Relaxed structures from a DFT study of the Ga vacancy at the threading screw (c-type) dislocation in GaN (P63mc)

They can include metastable forms and reference structures, such as a clean host or a free molecule. Learned potentials proposed many of the starting structures, and made any amorphous part.

The defect in the dipole's cell (Ga335N336, charge -1), relaxed in r2SCAN:
671
Lattice="17.5781 -19.2567 2.5678 20.6375 19.2567 -2.5087 0 0 10.3674" pbc="T T T"
N 16.965 10.548 -1.36
N 15.378 13.319 -1.439
N 20.137 10.559 -1.252
N 23.315 10.557 -1.296
N 24.897 13.315 -1.287
N 18.54 13.327 -1.221
N 21.719 13.325 -1.172
N 20.11 16.092 -0.98
N 23.291 16.088 -1.001
Ga 13.753 8.715 -0.935
Ga 26.539 8.698 -0.856
Ga 15.346 11.477 -0.833
Ga 15.346 5.96 -0.665
Ga 16.942 8.718 -0.696
Ga 23.336 8.721 -0.652
Ga 24.933 11.461 -0.722
Ga 24.934 5.973 -0.641
Ga 20.137 8.725 -0.6
Ga 18.533 11.477 -0.64
Ga 21.732 11.472 -0.602
Ga 16.927 14.24 -0.625
Ga 18.543 5.972 -0.509
Ga 21.738 5.978 -0.499
Ga 20.121 14.223 -0.486
Ga 23.321 14.217 -0.516
N 4.255 3.24 -0.256
Ga 16.953 3.219 -0.326
Ga 20.144 3.228 -0.27
Ga 23.326 3.238 -0.321
Ga 18.504 16.973 -0.29
Ga 21.697 16.966 -0.246
Ga 12.194 0.46 0.022
Ga 15.382 0.469 -0.006
Ga 18.567 0.472 0.008
Ga 21.743 0.482 0.019
Ga 24.902 0.502 -0.006
N 7.498 3.23 0.053
N 32.843 3.272 0.083
N 9.261 0.386 0.233
Ga 2.636 2.287 0.224
Ga 5.83 2.284 0.348
Ga 23.381 -2.264 0.375
Ga 34.482 2.307 0.389
Ga 13.821 -2.288 0.486
N 31.222 5.947 0.549
N 9.054 5.954 0.493
Ga 26.564 -2.247 0.581
N 10.622 8.71 0.679
Ga 24.979 -5.016 0.764
N 8.946 -3.159 0.783
Ga 31.301 2.373 0.815
N 10.738 3.218 0.802
N 29.572 3.205 0.783
N 29.659 8.712 0.779
N 7.431 -5.944 0.933
Ga 12.24 -5.035 0.919
Ga 10.63 -2.253 0.943
Ga 9.052 2.385 0.868
Ga 7.397 5.034 0.865
Ga 32.896 5.042 0.911
N 28.087 5.939 1.012
N 12.223 5.951 0.962
N 13.794 8.707 1.021
Ga 28.156 -4.985 1.141
N 31.381 -3.144 1.051
Ga 8.989 7.785 1.137
N 26.499 8.71 1.102
N 15.392 11.454 1.122
Ga 10.65 -7.791 1.163
N 24.908 11.483 1.235
N 5.813 -3.176 1.318
N 15.373 5.929 1.293
N 24.915 5.942 1.315
N 16.966 8.698 1.259
N 23.322 8.714 1.303
N 18.555 11.473 1.315
N 16.979 14.233 1.331
Ga 29.744 -7.769 1.414
Ga 9.062 -5 1.374
N 34.514 -3.147 1.441
Ga 29.728 -2.197 1.447
N 13.8 3.142 1.436
N 26.518 3.154 1.413
Ga 10.585 5.029 1.382
N 18.553 5.939 1.447
N 20.142 8.711 1.355
N 21.73 11.479 1.352
N 23.314 14.246 1.44
Ga 7.482 -7.792 1.519
Ga 29.722 4.994 1.453
N 21.735 5.947 1.457
Ga 12.166 7.797 1.521
N 20.14 14.24 1.469
Ga 31.328 -5.002 1.622
N 16.971 3.171 1.632
N 23.336 3.181 1.636
Ga 28.125 7.778 1.6
Ga 13.757 10.552 1.619
N 7.162 -0.38 1.664
N 32.815 -0.325 1.719
N 28.245 0.378 1.701
N 20.153 3.182 1.687
Ga 26.528 10.546 1.739
N 18.55 17 1.664
N 21.717 17 1.709
Ga 5.877 -5.044 1.791
N 1.02 -0.408 1.835
N 4.164 -0.396 1.8
Ga 15.348 7.794 1.827
Ga 15.366 13.277 1.793
Ga 7.394 -2.262 1.892
N 36.057 -0.4 1.869
Ga 13.753 5.035 1.862
Ga 26.541 5.039 1.874
Ga 24.938 7.798 1.877
Ga 16.949 10.542 1.87
Ga 23.335 10.554 1.934
Ga 24.929 13.307 1.941
Ga 32.895 -2.246 2.022
N 29.553 -0.281 1.99
N 12.248 0.291 1.977
N 15.409 0.397 1.951
N 18.584 0.421 1.964
N 21.77 0.427 1.976
N 24.97 0.41 1.954
Ga 28.184 2.313 1.958
Ga 18.545 7.8 1.992
Ga 21.741 7.806 2.01
Ga 20.138 10.554 1.979
Ga 18.537 13.301 2.01
Ga 12.231 2.221 2.053
Ga 16.951 5.049 2.096
Ga 23.344 5.056 2.107
Ga 21.73 13.304 2.057
N 18.622 -16.02 2.245
Ga 4.246 -2.285 2.183
N 2.627 2.35 2.181
Ga 20.148 5.055 2.169
Ga 20.12 16.051 2.249
Ga 23.318 16.054 2.226
N 15.421 -16.007 2.302
N 17.011 -2.336 2.282
N 20.202 -2.325 2.262
N 23.404 -2.323 2.334
Ga 8.804 0.341 2.305
Ga 15.38 2.292 2.318
Ga 24.952 2.308 2.304
N 5.81 2.376 2.298
N 34.465 2.362 2.336
N 13.832 -2.363 2.438
Ga 18.564 2.304 2.401
Ga 21.755 2.31 2.406
N 17.01 -13.284 2.508
N 20.218 -13.284 2.508
N 18.608 -5.071 2.486
N 21.806 -5.063 2.527
N 18.611 -10.548 2.609
N 17.009 -7.815 2.637
N 20.211 -7.807 2.615
N 15.414 -5.084 2.591
N 26.637 -2.36 2.556
Ga 2.596 0.459 2.579
Ga 5.715 0.47 2.581
Ga 34.464 0.463 2.611
Ga 37.645 0.456 2.641
N 13.799 -13.282 2.671
N 23.429 -13.288 2.684
N 15.405 -10.554 2.697
N 21.817 -10.546 2.679
N 23.411 -7.802 2.744
N 25.002 -5.055 2.719
Ga 17.002 -0.452 2.702
Ga 20.18 -0.443 2.704
Ga 23.369 -0.433 2.731
Ga 26.571 -0.447 2.725
Ga 31.353 0.511 2.706
Ga 17.022 -16.968 2.791
N 13.808 -7.824 2.811
Ga 13.842 -0.46 2.755
N 8.967 2.27 2.824
N 31.281 2.385 2.77
N 7.427 5.062 2.819
N 32.86 5.081 2.849
N 12.196 -10.551 2.942
N 25.017 -10.55 2.904
N 12.229 -5.098 2.871
N 10.677 -2.427 2.904
N 26.598 -7.802 3.014
Ga 18.611 -3.202 2.979
Ga 21.798 -3.189 3.01
Ga 4.206 3.211 2.97
Ga 15.425 -14.22 3.139
Ga 18.611 -14.222 3.059
Ga 21.797 -14.221 3.142
N 10.608 -7.785 3.121
N 28.187 -5.083 3.099
Ga 15.439 -3.214 3.071
Ga 10.712 -0.54 3.109
N 9.037 7.774 3.095
Ga 17.019 -11.473 3.245
Ga 20.204 -11.467 3.238
Ga 17.024 -5.965 3.208
Ga 20.205 -5.952 3.18
Ga 24.993 -3.17 3.17
Ga 18.613 -8.715 3.259
Ga 21.797 -8.707 3.317
Ga 23.387 -5.942 3.299
N 9.01 -5.003 3.336
Ga 7.38 3.18 3.266
Ga 32.914 3.2 3.332
N 10.631 4.977 3.345
Ga 13.833 -11.476 3.41
Ga 23.387 -11.466 3.394
Ga 15.429 -8.727 3.353
N 29.786 -7.791 3.372
Ga 13.849 -5.984 3.394
Ga 12.298 -3.248 3.371
N 29.89 -2.548 3.369
N 29.678 4.921 3.424
Ga 24.975 -8.71 3.523
N 7.437 -7.77 3.478
N 12.208 7.763 3.48
Ga 12.237 -8.722 3.594
Ga 26.551 -5.955 3.58
N 31.415 -5.079 3.572
N 28.087 7.746 3.559
N 13.791 10.545 3.576
Ga 10.652 -11.492 3.732
Ga 10.653 -5.949 3.741
N 5.848 -4.991 3.75
Ga 28.165 -3.256 3.656
Ga 8.983 5.933 3.717
N 26.494 10.537 3.696
N 15.371 13.327 3.747
Ga 28.153 -8.703 3.846
N 13.799 4.993 3.82
N 26.481 5.03 3.825
Ga 31.308 5.908 3.779
N 15.378 7.775 3.783
N 24.904 7.791 3.831
N 16.962 10.551 3.825
Ga 9.065 -8.716 3.931
N 7.429 -2.18 3.852
N 28.068 2.28 3.918
N 18.553 7.789 3.946
Ga 10.577 8.714 3.906
N 20.134 10.563 3.934
N 23.313 10.557 3.889
N 24.896 13.315 3.898
Ga 29.75 -5.952 3.988
Ga 9.076 -3.177 3.988
N 33.002 -2.279 3.968
Ga 29.642 -0.783 4.018
N 12.244 2.18 3.998
Ga 10.567 3.143 3.995
N 21.727 7.798 3.964
Ga 29.713 8.689 4.009
N 18.53 13.337 3.967
N 21.715 13.327 4.012
N 4.257 -2.239 4.139
N 16.968 5.019 4.051
N 20.142 5.033 4.123
N 23.314 5.039 4.061
Ga 7.478 -5.946 4.16
Ga 29.858 3.063 4.166
Ga 12.157 5.943 4.189
Ga 28.16 5.903 4.234
Ga 13.752 8.717 4.249
N 20.102 16.097 4.206
N 23.287 16.09 4.184
Ga 31.39 -3.277 4.303
N 15.383 2.251 4.272
N 24.895 2.282 4.255
Ga 26.542 8.694 4.331
N 18.559 2.27 4.355
N 21.733 2.28 4.36
Ga 15.343 11.484 4.352
Ga 5.894 -3.185 4.543
N 2.648 0.499 4.532
N 5.85 0.532 4.514
Ga 15.346 5.961 4.519
Ga 24.941 5.973 4.543
Ga 16.941 8.721 4.488
Ga 23.337 8.721 4.531
Ga 18.529 11.484 4.545
Ga 24.932 11.46 4.463
N 31.238 0.159 4.606
N 34.5 0.488 4.555
N 37.678 0.491 4.595
Ga 26.541 3.241 4.615
Ga 20.136 8.727 4.585
Ga 21.73 11.474 4.582
Ga 16.913 14.26 4.564
N 17.017 -16.913 4.747
Ga 34.515 -3.216 4.682
N 13.773 -0.51 4.712
N 16.972 -0.489 4.657
N 20.15 -0.48 4.659
N 23.298 -0.476 4.682
N 26.353 -0.497 4.674
Ga 13.743 3.206 4.658
Ga 18.543 5.973 4.675
Ga 21.739 5.98 4.685
Ga 20.116 14.228 4.699
Ga 23.318 14.218 4.669
N 18.594 -3.227 4.935
Ga 7.503 -0.41 4.902
Ga 27.971 0.497 4.878
N 4.256 3.24 4.928
Ga 16.953 3.22 4.858
Ga 20.147 3.23 4.913
Ga 23.338 3.241 4.858
Ga 18.49 16.987 4.888
Ga 21.692 16.969 4.939
N 18.611 -14.174 5.014
N 15.388 -3.236 5.028
N 21.797 -3.222 4.966
Ga 4.255 -0.453 5.034
Ga 32.936 -0.542 4.981
N 15.412 -14.178 5.093
N 21.808 -14.166 5.096
N 20.209 -5.964 5.135
N 25.004 -3.218 5.129
Ga 1.051 -0.461 5.064
Ga 36.073 -0.459 5.098
N 10.462 -0.409 5.089
N 17.01 -11.443 5.199
N 20.213 -11.438 5.192
N 18.61 -8.704 5.213
N 17.002 -5.97 5.163
Ga 12.194 0.46 5.206
Ga 15.38 0.469 5.178
Ga 18.562 0.474 5.192
Ga 21.73 0.486 5.204
Ga 24.867 0.515 5.182
N 7.499 3.232 5.238
N 32.84 3.203 5.225
N 23.416 -11.446 5.349
N 15.405 -8.71 5.308
N 21.816 -8.703 5.272
N 23.416 -5.962 5.256
N 12.164 -3.214 5.335
N 13.809 -11.448 5.365
N 13.793 -5.972 5.352
N 9.261 0.387 5.418
Ga 2.637 2.286 5.409
Ga 15.425 -16.064 5.543
Ga 18.606 -16.053 5.474
N 25.02 -8.71 5.481
N 26.621 -5.945 5.541
Ga 17.002 -2.285 5.51
Ga 20.189 -2.277 5.489
Ga 5.831 2.285 5.532
N 12.197 -8.719 5.551
N 28.238 -3.148 5.617
Ga 23.376 -2.262 5.558
Ga 34.425 2.278 5.562
Ga 17.015 -13.306 5.74
Ga 20.197 -13.297 5.738
N 10.609 -11.493 5.689
N 10.588 -5.95 5.702
Ga 18.607 -5.036 5.716
Ga 13.82 -2.288 5.67
N 31.238 5.911 5.734
N 9.056 5.958 5.677
Ga 18.609 -10.547 5.84
N 28.202 -8.715 5.804
Ga 20.204 -7.788 5.845
Ga 15.421 -5.044 5.821
Ga 21.795 -5.028 5.757
Ga 26.551 -2.225 5.766
Ga 13.837 -13.31 5.921
Ga 23.381 -13.3 5.911
Ga 15.424 -10.554 5.931
Ga 21.795 -10.542 5.908
N 9.021 -8.725 5.889
Ga 17.017 -7.796 5.868
N 29.791 -5.931 5.947
Ga 24.978 -5.012 5.948
N 10.623 8.719 5.863
Ga 13.83 -7.804 6.041
Ga 23.391 -7.783 5.974
N 8.945 -3.158 5.968
N 10.739 3.22 5.986
Ga 7.398 5.036 6.049
N 29.668 8.695 5.965
Ga 24.983 -10.546 6.133
N 7.429 -5.943 6.118
Ga 12.24 -5.034 6.103
Ga 10.63 -2.253 6.128
Ga 9.052 2.386 6.052
Ga 32.879 4.919 6.059
N 12.224 5.955 6.146
Ga 12.239 -10.567 6.17
Ga 26.572 -7.768 6.244
N 31.367 -3.125 6.238
N 29.799 2.93 6.155
N 28.129 5.87 6.19
N 13.794 8.717 6.205
Ga 10.65 -7.789 6.348
Ga 28.154 -4.97 6.335
Ga 8.991 7.79 6.32
N 26.516 8.689 6.288
N 15.386 11.477 6.307
N 16.964 8.707 6.443
N 24.913 11.476 6.419
N 5.811 -3.175 6.502
Ga 31.009 1.118 6.499
N 15.373 5.932 6.476
N 24.922 5.942 6.499
N 20.14 8.717 6.539
N 23.325 8.714 6.486
N 18.548 11.49 6.5
N 21.729 11.482 6.536
N 16.96 14.28 6.519
Ga 29.742 -7.763 6.597
Ga 9.061 -4.999 6.559
N 34.479 -3.122 6.646
Ga 29.742 -2.141 6.627
N 13.8 3.144 6.62
N 26.495 3.168 6.568
Ga 29.784 4.862 6.598
Ga 10.586 5.032 6.566
N 18.553 5.943 6.631
N 21.736 5.95 6.64
N 23.313 14.245 6.624
Ga 7.482 -7.791 6.704
Ga 12.167 7.802 6.705
N 20.134 14.249 6.653
Ga 31.323 -4.984 6.805
N 7.161 -0.38 6.848
N 28.138 0.368 6.831
N 16.971 3.173 6.816
N 23.335 3.182 6.816
Ga 28.145 7.733 6.773
Ga 13.757 10.563 6.803
N 18.541 17.023 6.842
N 32.799 -0.259 6.908
N 20.152 3.184 6.87
Ga 26.535 10.533 6.92
N 21.712 17.003 6.894
Ga 5.875 -5.043 6.975
N 1.014 -0.405 7.02
N 4.162 -0.395 6.985
N 29.521 -0.15 7.047
Ga 13.753 5.037 7.046
Ga 15.347 7.799 7.01
Ga 15.355 13.307 6.976
Ga 7.393 -2.262 7.077
N 36.04 -0.383 7.058
N 15.409 0.398 7.135
N 18.583 0.422 7.149
N 24.964 0.417 7.146
Ga 28.122 2.287 7.098
Ga 26.55 5.034 7.058
Ga 24.941 7.796 7.06
Ga 16.944 10.554 7.053
Ga 23.335 10.555 7.117
Ga 24.929 13.304 7.123
Ga 32.851 -2.158 7.243
N 12.248 0.291 7.161
N 21.766 0.428 7.161
Ga 12.231 2.221 7.237
Ga 18.543 7.804 7.176
Ga 21.74 7.809 7.193
Ga 20.133 10.562 7.162
Ga 18.522 13.323 7.191
Ga 21.725 13.308 7.24
Ga 16.95 5.051 7.279
Ga 23.346 5.058 7.289
N 18.623 -16.024 7.429
Ga 4.243 -2.285 7.367
N 20.201 -2.324 7.446
N 2.624 2.351 7.365
Ga 20.147 5.058 7.353
Ga 20.109 16.06 7.431
Ga 23.315 16.054 7.409
N 15.419 -16.04 7.495
N 17.01 -2.337 7.466
N 23.404 -2.321 7.517
Ga 8.803 0.342 7.489
Ga 15.38 2.292 7.501
Ga 24.947 2.314 7.493
N 5.809 2.377 7.482
N 34.427 2.371 7.537
N 13.832 -2.364 7.623
Ga 18.563 2.305 7.584
Ga 21.753 2.312 7.589
N 17.006 -13.293 7.693
N 20.217 -13.285 7.692
N 18.609 -5.072 7.67
N 21.808 -5.062 7.711
N 26.632 -2.336 7.745
N 18.609 -10.551 7.794
N 17.008 -7.816 7.821
N 20.211 -7.807 7.799
N 15.413 -5.085 7.775
Ga 2.593 0.46 7.762
Ga 5.714 0.47 7.764
Ga 34.401 0.468 7.783
Ga 37.632 0.458 7.825
N 13.794 -13.295 7.873
N 23.43 -13.285 7.869
N 15.402 -10.558 7.884
N 21.818 -10.545 7.863
N 23.414 -7.798 7.928
N 25.007 -5.048 7.903
Ga 13.842 -0.461 7.939
Ga 17.001 -0.452 7.886
Ga 20.179 -0.443 7.89
Ga 23.367 -0.431 7.914
Ga 26.569 -0.429 7.927
Ga 17.021 -16.977 7.977
N 13.807 -7.828 7.995
N 8.967 2.27 8.008
N 32.81 4.995 8.034
N 7.427 5.062 8.003
N 12.194 -10.562 8.127
N 25.021 -10.541 8.089
N 12.228 -5.1 8.056
N 10.676 -2.428 8.088
Ga 18.609 -14.225 8.243
N 26.609 -7.778 8.2
Ga 18.611 -3.202 8.163
Ga 21.799 -3.189 8.193
Ga 4.203 3.211 8.153
Ga 15.415 -14.242 8.317
Ga 21.797 -14.22 8.326
N 10.608 -7.79 8.306
N 28.212 -5.009 8.295
Ga 15.439 -3.215 8.255
Ga 10.712 -0.541 8.293
N 9.037 7.774 8.279
Ga 17.015 -11.48 8.428
Ga 20.204 -11.467 8.422
Ga 18.613 -8.716 8.443
Ga 17.024 -5.966 8.392
Ga 20.207 -5.952 8.364
Ga 25 -3.165 8.352
Ga 7.379 3.18 8.449
Ga 15.428 -8.731 8.538
Ga 21.799 -8.706 8.501
Ga 23.393 -5.939 8.482
N 9.01 -5.006 8.52
N 31.204 1.951 8.48
Ga 32.823 3.112 8.478
N 10.631 4.977 8.528
Ga 13.827 -11.494 8.595
Ga 23.389 -11.462 8.578
N 29.788 -7.769 8.556
Ga 13.849 -5.987 8.578
Ga 12.298 -3.25 8.555
N 29.928 -2.325 8.577
N 29.654 4.949 8.557
Ga 24.983 -8.698 8.706
N 7.441 -7.777 8.662
N 28.083 7.747 8.734
N 12.209 7.762 8.664
Ga 12.236 -8.732 8.777
Ga 26.573 -5.92 8.76
N 31.406 -5.018 8.758
Ga 28.223 -3.153 8.834
N 13.794 10.542 8.759
Ga 10.657 -11.527 8.913
Ga 10.653 -5.953 8.925
N 5.848 -4.994 8.933
Ga 8.983 5.932 8.9
N 26.495 10.538 8.877
Ga 28.158 -8.692 9.029
N 7.428 -2.181 9.035
Ga 29.872 -0.402 8.991
N 27.937 2.231 9.045
N 13.799 4.992 9.004
N 26.474 5.024 9.016
Ga 31.289 5.896 8.956
N 15.379 7.774 8.966
N 24.903 7.791 9.015
Ga 9.067 -8.729 9.114
N 18.554 7.788 9.129
N 21.727 7.796 9.147
Ga 10.577 8.712 9.089
Ga 29.754 -5.927 9.171
Ga 9.075 -3.179 9.171
N 32.954 -2.134 9.202
N 12.244 2.18 9.181
Ga 10.567 3.143 9.179
Ga 29.614 3.133 9.219
N 16.968 5.018 9.234
N 23.311 5.036 9.244
Ga 29.711 8.687 9.188
Ga 7.478 -5.951 9.343
N 4.255 -2.24 9.323
N 20.141 5.031 9.307
N 24.873 2.276 9.446
Ga 12.157 5.942 9.373
Ga 28.138 5.921 9.416
Ga 31.369 -3.209 9.484
N 15.383 2.25 9.456
N 18.558 2.268 9.539
N 21.726 2.276 9.543
N 31.326 0.915 9.622
Ga 5.893 -3.187 9.726
N 2.646 0.5 9.716
N 5.849 0.531 9.697
N 16.975 -0.49 9.841
N 20.157 -0.481 9.844
N 34.509 0.548 9.763
N 37.674 0.5 9.781
Ga 13.743 3.205 9.842
Ga 26.508 3.231 9.821
N 17.007 -16.911 9.935
Ga 34.485 -3.152 9.856
N 13.774 -0.51 9.896
N 23.32 -0.479 9.867
N 26.431 -0.495 9.89
N 18.595 -3.228 10.119
Ga 7.503 -0.411 10.086
Ga 32.835 -0.299 10.087
Ga 28.072 0.469 10.106
N 18.607 -14.174 10.198
N 15.389 -3.237 10.212
N 21.8 -3.222 10.15
Ga 1.048 -0.458 10.246
Ga 4.254 -0.454 10.217
N 15.403 -14.183 10.273
N 21.806 -14.166 10.28
N 17.001 -5.973 10.347
N 20.209 -5.964 10.318
N 25.01 -3.22 10.313
N 10.463 -0.409 10.273
Ga 36.064 -0.448 10.277
N 17.006 -11.446 10.382
N 20.211 -11.438 10.376
N 18.609 -8.706 10.396
N 23.417 -5.963 10.439
N 23.415 -11.446 10.533
N 15.4 -8.719 10.493
N 21.815 -8.703 10.455
N 13.793 -5.975 10.535
N 12.164 -3.215 10.519
N 13.794 -11.474 10.551
Ga 15.404 -16.065 10.712
Ga 18.6 -16.052 10.656
N 12.196 -8.725 10.734
N 25.02 -8.71 10.663
N 26.624 -5.946 10.719
Ga 17.003 -2.285 10.694
Ga 20.191 -2.279 10.673
N 28.262 -3.155 10.792
Ga 17.006 -13.31 10.92
Ga 20.194 -13.298 10.92
N 10.609 -11.507 10.873
N 10.589 -5.952 10.885
Ga 18.607 -5.038 10.899
Ga 21.796 -5.028 10.94
Ga 18.605 -10.549 11.023
N 28.204 -8.716 10.987
Ga 20.203 -7.789 11.028
Ga 15.421 -5.046 11.005
Ga 13.806 -13.349 11.078
Ga 23.38 -13.3 11.094
Ga 15.414 -10.569 11.11
Ga 21.794 -10.543 11.091
N 9.023 -8.728 11.071
Ga 17.013 -7.801 11.05
N 29.798 -5.938 11.128
Ga 13.828 -7.807 11.224
Ga 23.391 -7.784 11.157
Ga 24.982 -10.547 11.315
Ga 12.234 -10.574 11.352
Ga 26.572 -7.772 11.425
